Relaxed surfaces of CdSc2O4 (Fd-3m)

Miller indices refer to the conventional cell with roughly a = 8.9 Å. A slab's termination, or an adsorbate's site, needn't be the most stable one. Unless it was free, the lattice is the bulk crystal's, which may come from another functional.

A (100) slab (12 Cd, 48 O and 24 Sc atoms), relaxed in r2SCAN:
84
Lattice="8.9972 0 0 0 8.9972 0 0 0 28.3959" pbc="T T F"
Cd 7.873 1.125 8.158
O 2.375 0.25 8.501
O 4.373 1.999 8.501
O 6.999 4.625 8.504
O 8.746 6.622 8.504
O 0.236 2.484 8.593
O 6.512 8.762 8.593
Sc 2.399 2.293 8.701
Sc 0.044 4.648 8.704
Sc 6.704 6.599 8.704
Sc 4.349 8.953 8.701
O 2.082 4.331 8.782
O 4.666 6.916 8.782
Cd 5.587 3.409 9.566
Cd 1.161 7.837 9.566
O 2.119 2.392 10.725
O 0.145 4.366 10.728
O 6.603 6.881 10.728
O 4.629 8.855 10.725
Sc 2.284 4.529 10.789
Sc 4.464 6.718 10.789
O 8.838 0.154 10.901
O 6.908 2.095 10.901
Sc 0.024 2.268 10.874
Sc 6.724 8.978 10.874
O 4.379 4.624 10.982
O 2.369 6.623 10.982
Cd 3.374 1.125 11.987
Cd 7.873 5.623 11.982
O 6.882 0.139 12.919
O 8.863 2.111 12.919
O 2.395 4.641 12.952
O 4.352 6.606 12.952
Sc 6.738 2.268 13.05
Sc 4.497 4.508 13.072
Sc 2.251 6.739 13.072
Sc 0.01 8.978 13.05
O 4.655 2.392 13.206
O 6.621 4.358 13.237
O 0.126 6.888 13.237
O 2.093 8.855 13.206
Cd 1.139 3.374 14.198
Cd 5.609 7.873 14.198
O 6.621 2.39 15.159
O 4.655 4.356 15.19
O 2.093 6.891 15.19
O 0.126 8.857 15.159
Sc 2.251 0.009 15.324
Sc 4.497 2.24 15.324
Sc 6.738 4.48 15.346
Sc 0.01 6.767 15.346
O 4.352 0.142 15.444
O 2.395 2.107 15.444
O 8.863 4.637 15.477
O 6.882 6.609 15.477
Cd 7.873 1.125 16.414
Cd 3.374 5.623 16.409
O 2.369 0.125 17.414
O 4.379 2.124 17.414
Sc 0.024 4.479 17.522
O 6.908 4.653 17.494
O 8.838 6.594 17.494
Sc 6.724 6.767 17.522
Sc 4.464 0.03 17.607
Sc 2.284 2.219 17.607
O 0.145 2.382 17.667
O 2.119 4.356 17.671
O 4.629 6.89 17.671
O 6.603 8.864 17.667
Cd 5.587 3.339 18.83
Cd 1.161 7.908 18.83
O 2.082 2.417 19.614
O 4.666 8.829 19.614
Sc 6.704 0.149 19.692
Sc 0.044 2.1 19.692
Sc 2.399 4.455 19.695
Sc 4.349 6.792 19.695
O 0.236 4.264 19.803
O 6.512 6.983 19.803
O 8.746 0.126 19.892
O 6.999 2.123 19.892
O 4.373 4.749 19.895
O 2.375 6.497 19.895
Cd 7.873 5.623 20.237

A (100) slab (6 Cd, 24 O and 12 Sc atoms), relaxed in r2SCAN with the first 14 atoms held:
42
Lattice="6.362 0 0 0 6.362 0 0 0 27.4106" pbc="T T F"
Cd 1.591 3.181 11.949
O 4.772 1.393 12.934
O 4.772 4.969 12.934
Sc 0 0 13.073
Sc 3.181 0 13.073
O 1.591 1.393 13.213
O 1.591 4.969 13.213
Cd 4.772 3.181 14.198
O 0.197 0 15.183
O 2.984 0 15.183
Sc 1.591 1.591 15.323
Sc 1.591 4.772 15.323
O 0.197 3.181 15.462
O 2.984 3.181 15.462
Cd 4.772 0 7.713
O 1.591 1.847 8.461
O 1.591 4.515 8.461
O 4.772 1.859 8.633
O 4.772 4.503 8.633
Sc 0.088 3.181 8.691
Sc 3.093 3.181 8.691
Cd 1.591 0 9.605
O 3.383 3.181 10.675
O 6.16 3.181 10.675
O 3.398 0 10.891
O 6.145 0 10.891
Sc 4.772 1.573 10.882
Sc 4.772 4.789 10.882
Cd 4.772 0 16.502
O 1.591 1.761 17.393
O 1.591 4.601 17.393
Sc 0.033 3.181 17.635
Sc 3.148 3.181 17.635
O 4.772 1.799 17.657
O 4.772 4.563 17.657
Cd 1.591 0 18.858
O 3.458 3.181 19.644
O 6.085 3.181 19.644
Sc 4.772 1.557 19.704
Sc 4.772 4.805 19.704
O 3.466 0 19.845
O 6.077 0 19.845

A (311) slab (8 Cd, 32 O and 16 Sc atoms), relaxed in r2SCAN with the first 22 atoms held:
56
Lattice="6.362 0 0 -3.181 10.5502 0 0 0 25.7511" pbc="T T F"
Sc 1.591 2.398 10.967
Sc 0 7.673 10.967
Sc 3.181 7.673 10.967
Cd 4.772 0.48 11.306
O -1.591 8.993 11.435
O 1.591 8.874 11.687
O 0.197 3.777 11.771
O 2.984 3.777 11.771
Sc 1.591 5.275 12.323
O 0.197 6.773 12.876
O 2.984 6.773 12.876
O 1.591 1.676 12.96
O 4.772 1.558 13.212
Cd -1.591 10.071 13.341
Sc 0 2.877 13.68
Sc 3.181 2.877 13.68
Sc 1.591 8.152 13.68
Cd -1.591 6.234 14.019
O 1.591 4.197 14.148
O 4.772 4.078 14.4
O 0.197 9.532 14.484
O 2.984 9.532 14.484
O 3.334 6.192 7.321
O 4.781 0.786 7.543
O 1.578 0.672 7.839
Cd 1.562 9.35 8.153
Sc -0.05 1.886 8.319
Sc 3.218 1.851 8.296
Sc -1.782 7.193 8.302
O 4.738 3.164 8.729
Cd 2.211 5.148 8.699
O 1.589 3.148 8.925
O -0.225 8.513 8.928
O 3.357 8.606 9.043
Sc -1.584 10.102 9.542
O 0.189 1.016 10.142
O 2.997 0.999 10.136
O -1.63 6.445 10.158
O 1.592 6.365 10.444
Cd 4.799 4.231 10.611
Sc 4.717 0.426 15.128
O -0.211 1.959 15.557
O 3.358 2.002 15.594
O 1.692 7.394 15.602
O -1.591 7.227 15.984
Cd 1.787 5.28 16.21
Sc 4.78 3.418 16.338
Sc 3.234 8.7 16.302
Cd 1.562 1.196 16.443
Sc 0.076 8.595 16.654
O 1.682 9.907 16.813
O -0.075 4.534 17.014
O -1.576 9.765 17.006
O 3.596 4.727 17.244
Sc -1.18 6.039 17.602
O 0.035 7.392 18.167
